Relaxed point defects in WGe2 (I4/mmm)

Each is one defect in a periodic cell, named by the atoms that it adds and removes. Nearby atoms may have rearranged, and its site needn't be the most stable one. Unless it was free, the lattice is the bulk crystal's, which may come from another functional.

One W vacancy (Ge32W15), relaxed in r2SCAN:
47
Lattice="6.6466 6.6466 0 -6.6466 6.6466 0 0 -6.6466 8.1793" pbc="T T T"
W -3.323 3.323 0
W 0 3.32 0
W 3.323 3.323 0
W -3.326 6.647 0
W 0 6.647 0
W 3.326 6.647 0
W 0 9.973 0
Ge -1.633 1.633 1.29
Ge 1.633 1.633 1.29
Ge -5.014 5.014 1.29
Ge -1.675 4.972 1.338
Ge 1.675 4.972 1.338
Ge 5.014 5.014 1.29
Ge -1.675 8.321 1.338
Ge 1.675 8.321 1.338
Ge 0 0 2.742
Ge -3.323 3.323 2.748
Ge 3.323 3.323 2.748
Ge 0 3.321 2.763
Ge -3.325 6.647 2.763
Ge 0 6.647 2.792
Ge 3.325 6.647 2.763
Ge 0 9.972 2.763
W -4.985 1.662 4.098
W -1.662 1.662 4.082
W 1.662 1.662 4.082
W 4.985 1.662 4.098
W -4.985 4.985 4.082
W -1.662 4.985 4.098
W 1.662 4.985 4.098
W 4.985 4.985 4.082
Ge 0 -3.325 5.417
Ge -3.325 0 5.417
Ge 0 0 5.388
Ge 3.325 0 5.417
Ge -3.323 3.323 5.431
Ge 0 3.325 5.417
Ge 3.323 3.323 5.431
Ge 0 6.647 5.437
Ge -1.675 -1.675 6.841
Ge 1.675 -1.675 6.841
Ge -1.675 1.675 6.841
Ge 1.675 1.675 6.841
Ge -5.014 1.633 6.889
Ge 5.014 1.633 6.889
Ge -1.633 5.014 6.889
Ge 1.633 5.014 6.889
